Relaxed structures from a DFT study of N on O's site in amorphous In-Ga oxide (In:Ga = 1:2)

They can include metastable forms and reference structures, such as a clean host or a free molecule. Learned potentials proposed many of the starting structures, and made any amorphous part.

A periodic cell (Ga48In24NO107, charge +1), relaxed in r2SCAN:
180
Lattice="13.0232 0 0 0 13.0232 0 0 0 13.0232" pbc="T T T"
O 2.013 10.581 0.117
Ga 2.834 12.362 0.224
O 1.138 2.454 0.324
O 1.072 5.435 0.258
Ga 11.425 10.694 0.4
O 9.119 3.222 0.489
O 9.797 9.858 0.622
Ga 9.455 7.973 0.696
O 8.54 6.16 0.765
O 0.179 8.072 0.811
O 11.722 4.185 0.856
O 9.204 12.489 0.964
Ga 7.363 3.439 1.055
In 2.185 8.786 1.208
O 1.078 0.023 1.424
O 11.161 1.334 1.398
O 6.546 1.815 1.363
In 3.248 5.339 1.373
Ga 8.194 10.92 1.418
O 6.873 9.52 1.508
Ga 0.343 6.47 1.646
In 5.823 7.641 1.798
In 5.127 10.687 1.806
O 6.611 12.219 1.779
O 3.598 12.031 1.875
Ga 1.52 1.781 2.091
O 4.155 8.848 2.142
O 11.823 11.064 2.129
Ga 11.651 2.964 2.218
O 5.096 5.674 2.179
O 2.038 6.728 2.469
O 9.459 8.248 2.571
In 10.164 12.906 2.743
O 3.171 1.509 2.793
O 2.461 3.95 2.754
O 7.562 4.114 2.805
Ga 6.773 0.706 2.907
O 12.642 5.466 3.021
O 1.742 9.731 2.973
In 0.659 11.502 3.041
O 0.137 2.426 3.106
O 9.062 11.052 3.336
O 9.821 5.776 3.375
O 6.836 6.996 3.488
In 10.754 9.643 3.471
Ga 3.616 12.825 3.528
Ga 6.13 5.093 3.603
O 8.448 0.886 3.673
O 10.572 3.021 3.689
Ga 9.125 4.107 3.832
Ga 8.635 7.156 3.761
Ga 3.556 2.919 3.912
O 12.054 8.008 4.029
O 4.34 10.87 4.036
O 5.345 0.467 4.084
In 1.469 5.297 4.081
Ga 11.422 6.304 4.125
Ga 3.204 9.326 4.084
O 11.597 0.14 4.254
O 5.163 3.653 4.315
O 1.961 12.483 4.303
O 12.389 10.485 4.621
O 4.154 7.86 4.908
In 12.151 2.117 5.025
O 2.845 4.453 5.422
Ga 0.133 8.816 5.372
O 6.484 9.88 5.436
O 8.635 4.474 5.531
O 1.927 9.222 5.546
O 9.975 9.487 5.521
In 8.356 10.787 5.51
Ga 5.317 11.371 5.525
O 3.296 1.926 5.551
O 0.254 3.966 5.587
O 6.154 5.574 5.585
O 8.381 7.295 5.587
In 6.194 7.779 5.587
Ga 11.59 11.877 5.61
O 0.952 6.623 5.671
In 8.829 1.018 5.75
O 11.095 5.814 5.899
Ga 4.553 4.741 5.993
O 7.229 2.198 6.142
O 6.824 12.464 6.136
In 5.254 1.349 6.203
O 0.701 1.452 6.201
O 9.826 12.209 6.243
Ga 1.807 2.939 6.274
O 4.076 12.413 6.43
In 1.963 12.802 6.37
O 10.567 1.99 6.458
In 2.76 7.51 6.493
Ga 12.787 5.457 6.608
Ga 9.28 5.974 6.622
Ga 7.198 3.964 6.661
O 0.012 11.791 6.704
O 12.326 8.339 7.022
Ga 10.538 8.798 7.117
O 5.297 3.545 7.22
O 4.006 5.978 7.464
O 4.392 8.882 7.665
O 8.028 10.792 7.747
N 5.746 8.246 7.818
O 8.296 4.888 7.942
O 9.726 7.312 7.935
O 2.16 3.215 8.019
Ga 6.799 12.402 8.068
O 5.763 0.925 8.24
Ga 11.016 1.716 8.2
O 1.835 8.113 8.294
O 10.688 10.212 8.303
O 12.976 5.465 8.395
Ga 12.829 12.064 8.472
O 1.47 12.856 8.548
Ga 6.808 9.659 8.582
Ga 9.617 11.731 8.583
O 11.207 12.952 8.676
O 8.375 0.152 8.786
In 3.87 4.079 8.802
Ga 5.157 6.706 8.804
O 12.367 2.747 8.939
In 12.983 7.487 8.93
Ga 3.199 8.866 9.159
O 5.846 11.156 9.194
O 9.79 2.501 9.412
Ga 0.931 3.775 9.387
Ga 8.72 4.338 9.676
O 5.483 5.183 9.719
O 12.952 10.652 9.654
Ga 5.18 1.1 9.931
O 2.331 4.939 9.907
O 7.879 9.028 9.881
In 9.248 7.49 9.996
Ga 2.113 0.49 10.092
O 4.007 7.456 10.123
Ga 8.237 1.407 10.178
O 7.436 3.106 10.159
O 11.239 8.135 10.22
Ga 11.255 10.042 10.166
O 3.86 12.907 10.201
O 3.029 10.236 10.301
O 1.764 2.227 10.503
O 4.61 2.796 10.483
Ga 11.397 3.263 10.451
O 9.809 11.156 10.479
O 7.985 5.937 10.572
Ga 4.64 11.166 10.715
O 10.195 4.645 10.836
O 0.709 7.578 10.947
Ga 6.015 3.952 10.986
O 12.934 4.306 11
O 6.555 0.734 11.075
O 5.56 9.502 11.305
In 1.163 10.549 11.301
In 2.173 6.138 11.5
Ga 7.409 9.581 11.611
O 9.129 0.842 11.682
O 1.411 12.687 11.65
Ga 4.62 8.03 11.796
O 11.603 2.155 11.948
O 12.205 9.771 12.005
In 3.023 2.698 12.079
Ga 12.337 7.895 12.129
Ga 9.399 12.072 12.069
O 8.377 8.092 12.154
Ga 7.403 6.284 12.322
O 7.744 11.178 12.391
O 11.377 12.241 12.431
O 3.547 4.631 12.491
O 6.663 4.42 12.634
O 4.627 11.609 12.551
In 12.866 0.626 12.793
Ga 0.139 3.907 12.753
O 5.846 7.112 12.776
O 3.125 7.569 12.754
In 10.09 5.054 12.918
O 10.919 7.017 12.919
In 5.839 0.291 13.004
O 3.773 1.024 12.95
Ga 10.057 1.732 12.965

A periodic cell (Ga48In24NO107, charge +1), relaxed in HSE06:
180
Lattice="13.0232 0 0 0 13.0232 0 0 0 13.0232" pbc="T T T"
O 2.017 10.596 0.103
Ga 2.871 12.358 0.203
O 1.149 2.443 0.347
O 1.046 5.446 0.299
Ga 11.427 10.682 0.401
O 9.118 3.23 0.47
O 9.8 9.854 0.599
O 8.567 6.164 0.733
Ga 9.472 7.974 0.675
O 0.218 8.08 0.826
O 11.71 4.154 0.889
Ga 7.365 3.454 1.035
O 9.206 12.453 0.959
In 2.223 8.798 1.174
O 6.552 1.829 1.345
O 11.107 1.326 1.423
In 3.236 5.306 1.413
Ga 8.187 10.91 1.384
O 1.042 0.025 1.455
O 6.873 9.545 1.49
Ga 0.372 6.498 1.693
In 5.818 7.655 1.727
In 5.135 10.699 1.826
O 6.599 12.238 1.75
O 3.606 12.041 1.867
O 4.176 8.867 2.034
Ga 1.497 1.779 2.116
O 5.092 5.694 2.133
O 11.817 11.051 2.134
Ga 11.587 2.938 2.251
O 2.064 6.706 2.5
O 9.507 8.24 2.551
In 10.146 12.879 2.73
O 3.129 1.5 2.842
O 2.466 3.932 2.792
O 7.552 4.157 2.769
Ga 6.762 0.715 2.883
O 1.738 9.72 2.943
In 0.66 11.48 3.015
O 0.097 2.428 3.109
O 12.652 5.508 3.06
O 9.056 11.053 3.346
O 9.809 5.784 3.42
O 6.854 7.069 3.388
In 10.729 9.65 3.489
Ga 3.603 12.815 3.528
O 8.44 0.884 3.645
Ga 6.107 5.136 3.566
O 10.528 3.041 3.734
Ga 8.625 7.182 3.733
Ga 9.077 4.133 3.842
Ga 3.597 2.904 3.934
O 4.316 10.866 4.028
O 5.339 0.48 4.055
In 1.477 5.274 4.112
O 12.016 8.023 4.087
Ga 3.123 9.374 4.126
Ga 11.412 6.311 4.157
O 11.489 0.198 4.302
O 5.212 3.633 4.29
O 1.948 12.436 4.298
O 12.357 10.515 4.62
O 4.079 7.953 4.906
In 12.198 2.138 5.043
O 2.886 4.416 5.421
O 5.978 5.756 5.384
Ga 0.073 8.854 5.41
O 6.483 9.876 5.391
O 8.487 4.482 5.523
In 6.146 7.824 5.516
O 9.947 9.51 5.537
In 8.332 10.806 5.518
O 3.388 1.925 5.588
O 0.285 3.952 5.614
O 8.358 7.284 5.555
O 1.854 9.246 5.573
Ga 5.261 11.299 5.557
Ga 11.559 11.893 5.611
In 8.985 1.055 5.655
O 0.957 6.585 5.698
O 11.075 5.772 5.917
Ga 4.611 4.729 5.962
In 5.304 1.252 6.171
O 0.776 1.451 6.156
O 9.797 12.223 6.243
O 6.719 12.399 6.158
O 7.331 2.045 6.253
Ga 1.877 2.928 6.288
O 4.016 12.35 6.426
In 1.944 12.758 6.366
O 10.636 2.027 6.485
In 2.731 7.518 6.488
Ga 12.779 5.432 6.624
Ga 9.244 5.975 6.602
O 13.004 11.814 6.703
Ga 7.314 3.774 6.811
O 12.29 8.333 7.043
Ga 10.504 8.806 7.127
O 5.438 3.623 7.212
O 4.003 5.974 7.448
O 4.378 8.902 7.645
O 8.021 10.794 7.749
N 5.713 8.281 7.774
O 9.662 7.329 7.915
O 2.213 3.225 8.032
O 8.421 4.801 7.958
Ga 6.79 12.405 8.077
O 5.731 0.919 8.232
Ga 11.038 1.722 8.233
O 1.821 8.115 8.293
O 10.68 10.224 8.303
O 12.967 5.455 8.407
Ga 12.811 12.062 8.475
Ga 6.79 9.662 8.568
Ga 9.601 11.727 8.609
O 1.446 12.855 8.551
O 11.195 12.952 8.67
O 8.352 0.124 8.838
In 3.898 4.132 8.791
Ga 5.152 6.734 8.758
In 12.98 7.465 8.935
O 12.406 2.727 8.975
Ga 3.189 8.879 9.14
O 5.834 11.156 9.191
Ga 0.977 3.752 9.415
O 9.826 2.48 9.453
Ga 8.808 4.312 9.714
O 5.515 5.223 9.696
O 12.948 10.665 9.666
Ga 5.17 1.122 9.925
O 2.354 4.946 9.92
O 7.835 9.011 9.874
In 9.237 7.516 9.974
Ga 2.114 0.484 10.082
O 7.469 3.108 10.126
O 4.028 7.487 10.077
Ga 8.237 1.396 10.201
O 11.226 8.139 10.191
Ga 11.263 10.03 10.161
O 3.859 12.922 10.198
O 3.014 10.249 10.284
O 1.802 2.22 10.499
O 4.628 2.832 10.461
Ga 11.457 3.236 10.495
O 9.829 11.147 10.488
O 8.065 5.917 10.572
Ga 4.631 11.169 10.705
Ga 6.056 3.968 10.937
O 10.257 4.602 10.884
O 0.676 7.516 10.947
O 6.539 0.774 11.082
O 12.991 4.26 11.05
O 5.541 9.516 11.323
In 1.163 10.58 11.299
In 2.136 6.105 11.533
Ga 7.389 9.572 11.608
O 9.124 0.83 11.703
O 1.419 12.702 11.657
Ga 4.614 8.02 11.76
O 11.619 2.116 11.977
O 12.225 9.761 12.008
In 3.033 2.694 12.076
O 8.383 8.096 12.137
Ga 9.407 12.059 12.071
Ga 12.364 7.893 12.157
Ga 7.428 6.282 12.298
O 7.752 11.169 12.367
O 11.39 12.233 12.449
O 3.487 4.617 12.531
O 4.625 11.64 12.528
O 6.676 4.425 12.596
O 5.866 7.115 12.72
O 3.108 7.576 12.697
In 12.875 0.609 12.815
Ga 0.152 3.901 12.818
In 10.118 5.057 12.934
O 10.943 7.021 12.924
In 5.831 0.31 12.997
O 3.779 1.039 12.958
Ga 10.055 1.737 12.966

A periodic cell (Ga48In24O108), relaxed in r2SCAN:
180
Lattice="13.0232 0 0 0 13.0232 0 0 0 13.0232" pbc="T T T"
In 5.78 0.448 0.016
O 3.685 1.094 0.059
O 2.099 10.531 0.053
O 1.067 5.27 0.248
O 1.1 2.369 0.325
Ga 11.441 10.685 0.349
Ga 2.781 12.369 0.347
O 9.146 3.188 0.512
O 9.794 9.904 0.545
Ga 9.449 8.021 0.583
O 8.502 6.2 0.694
O 0.295 7.939 0.685
O 11.707 4.141 0.874
Ga 7.383 3.444 1.025
O 9.184 12.529 0.95
In 2.285 8.694 1.091
In 5.168 10.591 1.22
O 11.199 1.278 1.372
O 6.503 1.87 1.419
In 3.344 5.139 1.402
O 6.961 9.483 1.403
Ga 8.194 10.943 1.405
O 1.109 12.938 1.375
Ga 0.418 6.378 1.597
In 5.906 7.6 1.67
O 6.556 12.222 1.737
O 3.639 11.806 1.924
O 4.251 8.823 1.972
Ga 1.545 1.691 2.08
O 5.206 5.621 2.064
O 11.85 11.023 2.081
Ga 11.672 2.899 2.215
O 2.138 6.572 2.39
O 9.53 8.219 2.455
In 10.153 12.872 2.729
O 3.118 1.223 2.82
O 2.582 3.728 2.781
O 7.632 4.098 2.767
Ga 6.735 0.664 2.916
O 1.811 9.545 2.905
O 12.733 5.387 2.996
In 0.716 11.31 2.998
O 0.143 2.302 3.103
O 9.929 5.656 3.246
O 9.065 11.012 3.298
O 6.93 6.965 3.379
In 10.763 9.614 3.415
Ga 6.217 5.101 3.529
Ga 8.74 7.053 3.577
Ga 3.671 12.523 3.628
O 8.418 0.826 3.669
O 10.595 2.89 3.692
Ga 3.814 2.591 3.754
Ga 9.183 4.037 3.796
O 5.258 0.664 4.049
In 1.552 5.134 4.036
O 11.947 7.943 4.025
Ga 11.49 6.196 4.097
Ga 3.281 9.234 4.057
O 5.176 3.691 4.196
O 4.269 10.801 4.325
O 1.903 12.356 4.29
O 11.426 13.018 4.366
O 12.496 10.373 4.54
O 4.298 7.839 4.884
In 12.21 1.932 5.005
Ga 0.194 8.649 5.287
O 8.651 7.283 5.398
O 6.551 9.743 5.414
O 8.704 4.378 5.498
O 2.963 5.114 5.528
O 6.283 5.509 5.473
O 0.79 6.601 5.518
In 6.366 7.685 5.529
O 1.989 9.023 5.487
O 3.413 2.26 5.557
O 0.422 3.857 5.562
O 10.174 9.834 5.589
In 8.247 10.842 5.559
Ga 11.393 11.567 5.617
In 8.953 1.108 5.695
Ga 4.663 4.644 5.859
O 11.142 5.646 5.853
Ga 5.054 10.963 6.009
In 5.247 1.167 6.232
O 0.743 1.317 6.216
O 7.25 2.099 6.162
Ga 1.822 2.79 6.327
In 2.817 7.187 6.304
O 6.498 12.271 6.286
O 9.666 12.266 6.36
In 1.786 12.537 6.368
O 3.86 12.469 6.434
O 10.671 2.014 6.464
Ga 7.26 3.893 6.638
Ga 12.837 5.359 6.552
Ga 9.342 5.947 6.553
O 12.85 11.661 6.722
O 12.401 8.372 7.014
Ga 10.61 8.822 7.099
O 5.389 3.576 7.205
O 4.29 6.055 7.483
O 4.763 9.769 7.53
O 6.659 7.753 7.678
O 9.791 7.327 7.839
O 7.944 10.726 7.793
O 8.376 4.866 7.884
O 2.222 3.276 8.003
Ga 11.042 1.679 8.214
O 2.154 8.069 8.161
Ga 6.753 12.345 8.194
O 5.745 0.91 8.277
O 0.091 5.484 8.321
O 10.663 10.209 8.321
Ga 6.567 9.557 8.405
Ga 12.715 11.959 8.495
Ga 9.536 11.698 8.588
O 1.355 12.753 8.553
In 3.928 4.262 8.733
Ga 5.544 6.723 8.684
O 11.159 12.928 8.743
In 0.202 7.542 8.803
Ga 3.485 9.149 8.754
O 8.326 0.118 8.867
O 12.38 2.772 8.9
O 9.809 2.49 9.391
Ga 0.959 3.799 9.357
O 5.954 11.188 9.473
Ga 8.752 4.37 9.648
O 12.953 10.512 9.623
O 4.609 7.953 9.735
O 5.456 5.304 9.848
In 9.12 7.647 9.832
Ga 5.133 1.151 9.935
O 2.354 4.974 9.898
O 7.529 8.971 9.871
Ga 2.038 0.456 10.049
O 7.431 3.144 10.059
Ga 8.219 1.444 10.177
O 11.146 8.122 10.248
Ga 11.237 9.994 10.193
O 3.076 10.253 10.169
O 3.803 12.973 10.212
O 4.566 2.856 10.43
Ga 11.399 3.261 10.422
O 1.694 2.203 10.463
O 8.034 5.977 10.466
O 9.761 11.081 10.488
O 0.67 7.529 10.849
Ga 4.603 11.215 10.753
O 10.174 4.577 10.89
Ga 6.013 3.946 10.952
O 12.944 4.31 10.974
O 6.503 0.901 11.134
In 1.241 10.481 11.233
In 2.063 6.053 11.553
Ga 4.67 8.019 11.583
Ga 7.333 9.643 11.581
O 1.36 12.634 11.599
O 9.145 0.849 11.653
O 5.461 9.649 11.797
O 11.641 2.17 11.945
In 2.981 2.669 12.006
Ga 12.292 7.855 12.032
O 12.259 9.745 12.004
Ga 9.37 12.064 12.047
O 8.376 8.145 12.061
Ga 7.425 6.309 12.199
O 3.11 7.615 12.443
O 7.712 11.228 12.379
O 11.348 12.23 12.385
O 3.548 4.572 12.483
O 4.561 11.807 12.534
O 6.735 4.391 12.573
O 5.826 7.047 12.631
Ga 0.065 3.782 12.714
In 12.869 0.568 12.76
O 10.931 7.005 12.936
Ga 10.076 1.707 12.955
In 10.081 5.056 12.954

A periodic cell (Ga48In24NO107, net moment 1 μB), relaxed in r2SCAN:
180
Lattice="13.0232 0 0 0 13.0232 0 0 0 13.0232" pbc="T T T"
In 12.74 0.428 0.007
In 10.183 5.241 0.011
O 2.31 10.46 0.062
O 0.479 7.184 0.18
Ga 9.284 8.148 0.539
O 9.6 10.017 0.514
Ga 11.322 10.64 0.462
O 9.315 3.388 0.575
O 2.948 1.125 0.683
O 0.502 2.255 0.68
O 12.014 4.4 0.729
O 8.468 6.369 0.66
Ga 2.707 12.267 0.683
Ga 7.487 3.475 0.981
O 9.007 12.509 1.042
In 2.212 8.438 1.089
In 3.526 4.809 1.192
O 11.104 1.333 1.311
O 6.749 1.803 1.325
Ga 0.468 5.668 1.26
O 6.872 9.543 1.5
In 5.09 10.672 1.532
O 0.959 12.672 1.562
In 5.857 7.602 1.704
Ga 8.168 10.913 1.699
Ga 11.985 2.94 2.03
O 6.584 12.191 1.983
Ga 1.704 1.645 2.104
O 5.199 5.624 2.058
O 2.155 6.237 2.102
O 4.168 8.787 2.085
O 11.632 11.043 2.205
O 3.502 11.73 2.252
O 9.425 8.343 2.45
O 2.717 3.46 2.652
O 7.697 4.107 2.734
In 10.138 12.978 2.729
O 1.661 9.33 2.843
Ga 6.785 0.794 2.948
O 12.848 5.229 3.009
In 0.613 11.156 3.034
O 10.006 5.684 3.116
O 0.236 2.241 3.166
O 6.953 6.944 3.366
O 2.736 1.01 3.516
O 10.755 2.962 3.515
Ga 6.237 5.044 3.481
Ga 8.779 7.024 3.497
O 8.975 11.066 3.459
In 10.67 9.602 3.559
O 8.463 0.921 3.73
Ga 9.301 4.034 3.709
Ga 3.911 2.367 3.774
In 1.71 5.06 3.921
O 5.289 0.905 4.021
Ga 11.589 6.16 3.981
O 11.932 7.933 3.97
Ga 3.308 9.174 3.977
Ga 3.482 12.372 4.02
O 5.197 3.624 4.075
O 11.332 0.038 4.443
O 4.427 10.674 4.353
O 12.416 10.345 4.63
O 1.783 11.793 4.554
O 4.413 7.887 4.908
In 12.245 2.001 4.952
Ga 0.238 8.604 5.194
O 8.714 7.262 5.328
O 8.808 4.372 5.428
O 3.114 5.281 5.361
O 6.29 5.384 5.417
O 0.854 6.651 5.435
O 2.045 8.976 5.394
In 6.438 7.561 5.465
O 0.541 3.901 5.58
In 8.205 11.04 5.583
In 9.037 1.256 5.727
O 3.54 2.556 5.701
O 10.088 9.941 5.655
Ga 11.369 11.619 5.687
Ga 4.632 4.404 5.763
O 11.202 5.691 5.785
O 6.671 9.674 5.848
Ga 5.092 10.982 6.046
O 3.802 12.566 6.094
O 0.782 1.333 6.19
In 5.336 1.266 6.215
O 7.304 2.175 6.226
O 6.464 12.323 6.239
In 2.931 7.215 6.293
Ga 1.837 2.791 6.415
Ga 12.909 5.431 6.447
O 10.758 2.134 6.473
Ga 9.422 5.969 6.506
O 9.642 12.389 6.491
In 1.686 12.529 6.459
Ga 7.281 4.01 6.58
O 12.384 8.472 6.945
O 12.768 11.709 6.868
Ga 10.59 8.908 7.115
O 5.45 3.667 7.256
O 4.147 6.072 7.642
N 6.567 7.568 7.645
O 4.886 10.074 7.748
O 8.415 4.957 7.825
O 9.717 7.451 7.846
O 7.841 10.963 7.919
Ga 6.719 9.445 8.017
O 2.107 3.328 8.119
O 2.281 8.359 8.064
O 5.495 0.856 8.223
O 0.164 5.715 8.212
Ga 11.03 1.865 8.257
O 10.54 10.33 8.309
Ga 6.654 12.412 8.308
In 0.376 7.791 8.618
Ga 9.475 11.934 8.574
Ga 12.654 12.111 8.629
O 1.286 12.945 8.662
O 11.114 0.087 8.812
In 3.902 4.234 8.803
O 8.21 0.309 8.922
O 12.316 3.05 8.892
Ga 5.448 6.647 8.853
Ga 3.584 9.318 8.881
Ga 0.833 4.205 9.254
O 9.766 2.635 9.426
Ga 8.559 4.581 9.664
O 4.578 8.022 9.801
O 7.387 9.194 9.757
O 12.817 10.639 9.751
In 8.988 7.834 9.863
O 5.692 11.97 9.924
Ga 5.093 0.922 9.987
O 2.321 5.109 9.973
O 7.319 3.302 10.054
O 5.298 5.302 10.08
Ga 11.07 10.156 10.113
Ga 8.162 1.648 10.221
O 4.489 2.742 10.231
O 3.025 10.45 10.234
Ga 1.718 0.611 10.279
Ga 11.262 3.563 10.378
O 7.834 6.197 10.362
O 10.942 8.361 10.433
O 9.664 11.274 10.478
O 0.582 7.869 10.659
O 3.495 0.33 10.772
O 12.842 4.627 10.912
O 10.018 4.831 10.897
O 1.447 2.339 10.982
Ga 4.445 11.326 11.12
Ga 5.797 3.834 11.175
O 6.425 1.271 11.274
In 1.173 10.474 11.351
In 1.71 6.247 11.512
Ga 7.19 9.815 11.49
Ga 4.638 8.057 11.63
O 0.98 12.588 11.61
O 9.031 0.971 11.772
O 11.624 2.347 11.796
Ga 12.175 7.929 11.946
O 5.343 9.751 11.867
In 3.289 2.247 12.015
O 8.217 8.326 11.993
Ga 9.339 12.141 12.127
Ga 7.362 6.315 12.174
O 7.572 11.444 12.241
Ga 0.322 3.404 12.254
O 3.082 7.548 12.41
O 12.466 9.701 12.428
O 6.992 4.441 12.515
O 11.221 12.169 12.469
O 4.445 3.783 12.664
O 5.786 7.09 12.674
Ga 10.134 1.939 12.852
O 4.62 12.059 12.852
In 6.522 0.135 12.994
O 1.619 4.668 13.015
O 10.833 7.228 12.981

A periodic cell (Ga48In24NO107, net moment 1 μB), relaxed in HSE06:
180
Lattice="13.0232 0 0 0 13.0232 0 0 0 13.0232" pbc="T T T"
In 12.744 0.423 0.032
O 2.305 10.487 0.049
O 0.499 7.202 0.191
O 9.316 3.394 0.545
Ga 9.31 8.129 0.535
O 9.615 9.997 0.515
Ga 11.333 10.621 0.461
O 8.508 6.352 0.638
O 2.929 1.119 0.673
O 0.495 2.25 0.684
O 12.015 4.404 0.745
Ga 2.711 12.268 0.708
Ga 7.501 3.476 0.977
In 2.218 8.461 1.066
O 9.028 12.48 1.056
In 3.526 4.794 1.209
O 11.094 1.334 1.319
O 6.775 1.796 1.31
Ga 0.475 5.68 1.262
O 6.867 9.552 1.512
In 5.107 10.687 1.547
O 0.958 12.656 1.572
In 5.842 7.61 1.706
Ga 8.184 10.896 1.706
Ga 11.976 2.937 2.03
O 6.599 12.199 1.975
Ga 1.707 1.656 2.11
O 5.192 5.636 2.054
O 2.165 6.215 2.105
O 4.173 8.803 2.07
O 11.653 10.987 2.204
O 3.53 11.74 2.259
O 9.435 8.338 2.453
O 2.715 3.449 2.655
O 7.698 4.109 2.732
In 10.125 12.979 2.739
O 1.685 9.349 2.814
Ga 6.794 0.8 2.938
O 12.856 5.263 3.015
In 0.602 11.139 3.043
O 9.996 5.695 3.149
O 0.227 2.241 3.163
O 6.948 6.955 3.355
O 2.752 1.006 3.505
O 10.754 2.976 3.517
Ga 6.235 5.052 3.469
Ga 8.77 7.034 3.505
O 8.98 11.054 3.468
In 10.672 9.595 3.566
O 8.466 0.918 3.737
Ga 9.298 4.043 3.719
Ga 3.919 2.363 3.781
In 1.708 5.063 3.919
O 5.313 0.933 4.023
Ga 11.584 6.162 3.992
O 11.92 7.933 4.001
Ga 3.301 9.172 3.97
Ga 3.458 12.361 4.03
O 5.182 3.644 4.06
O 11.34 0.024 4.424
O 4.404 10.671 4.368
O 12.41 10.337 4.642
O 1.76 11.803 4.553
In 12.24 1.984 4.941
O 4.409 7.896 4.911
Ga 0.221 8.596 5.222
O 3.115 5.288 5.342
O 8.688 7.254 5.335
O 8.798 4.371 5.436
O 6.284 5.394 5.402
O 2.03 8.952 5.369
O 0.849 6.646 5.462
In 6.428 7.566 5.462
O 0.55 3.9 5.572
In 8.208 11.023 5.593
In 9.014 1.253 5.734
O 3.548 2.556 5.702
Ga 4.63 4.409 5.749
O 10.089 9.935 5.663
Ga 11.364 11.618 5.683
O 11.197 5.688 5.794
O 6.671 9.676 5.843
Ga 5.091 10.976 6.048
O 3.786 12.568 6.083
In 5.336 1.249 6.208
O 0.788 1.344 6.171
O 7.293 2.177 6.23
O 6.454 12.314 6.248
In 2.926 7.213 6.277
Ga 1.842 2.798 6.412
Ga 12.903 5.413 6.444
O 10.751 2.106 6.456
Ga 9.413 5.969 6.511
O 9.624 12.386 6.466
In 1.674 12.545 6.452
Ga 7.271 4.015 6.583
O 12.764 11.729 6.861
O 12.386 8.473 6.974
Ga 10.593 8.911 7.13
O 5.446 3.703 7.252
O 4.098 6.071 7.65
N 6.529 7.584 7.64
O 8.412 4.952 7.83
O 9.712 7.457 7.849
O 4.883 10.075 7.75
O 7.834 10.966 7.924
O 2.282 8.373 8.05
Ga 6.714 9.454 8.033
O 2.109 3.329 8.117
O 5.492 0.865 8.216
Ga 11.021 1.865 8.245
O 0.162 5.69 8.205
O 10.539 10.34 8.309
Ga 6.651 12.421 8.306
In 0.405 7.746 8.604
Ga 9.472 11.937 8.584
Ga 12.651 12.118 8.622
O 1.279 12.957 8.659
O 11.108 0.086 8.785
In 3.897 4.231 8.806
Ga 5.4 6.655 8.838
O 8.207 0.307 8.924
O 12.315 3.032 8.887
Ga 3.574 9.33 8.883
Ga 0.834 4.197 9.259
O 9.766 2.623 9.424
Ga 8.563 4.575 9.669
O 4.563 8.031 9.803
O 7.41 9.19 9.76
O 12.816 10.66 9.758
In 8.993 7.825 9.867
O 5.668 11.976 9.904
Ga 5.093 0.923 9.981
O 2.317 5.106 9.978
O 7.335 3.3 10.094
O 5.302 5.305 10.061
Ga 11.075 10.161 10.106
Ga 8.162 1.638 10.232
O 4.504 2.748 10.238
O 3.022 10.457 10.242
Ga 1.715 0.631 10.27
Ga 11.269 3.539 10.374
O 7.863 6.191 10.382
O 10.92 8.382 10.448
O 9.689 11.294 10.48
O 0.551 7.791 10.636
O 3.49 0.349 10.77
O 12.842 4.599 10.908
O 10.034 4.814 10.884
O 1.464 2.35 10.989
Ga 4.455 11.321 11.123
Ga 5.791 3.854 11.177
O 6.433 1.238 11.264
In 1.168 10.538 11.352
In 1.722 6.24 11.521
Ga 7.207 9.806 11.497
Ga 4.645 8.063 11.629
O 0.949 12.625 11.592
O 9.038 0.963 11.782
O 11.626 2.345 11.805
O 5.358 9.751 11.842
Ga 12.188 7.931 11.935
In 3.297 2.237 12.014
O 8.222 8.32 12.004
Ga 9.355 12.138 12.135
Ga 7.37 6.318 12.184
O 7.589 11.441 12.238
Ga 0.329 3.399 12.258
O 3.08 7.566 12.396
O 12.483 9.703 12.409
O 6.962 4.454 12.534
O 11.232 12.165 12.5
O 4.416 3.786 12.663
O 5.799 7.111 12.678
Ga 10.14 1.937 12.853
O 4.637 12.052 12.853
In 6.532 0.123 12.987
O 1.609 4.677 13.015
In 10.206 5.232 13
O 10.858 7.216 12.968
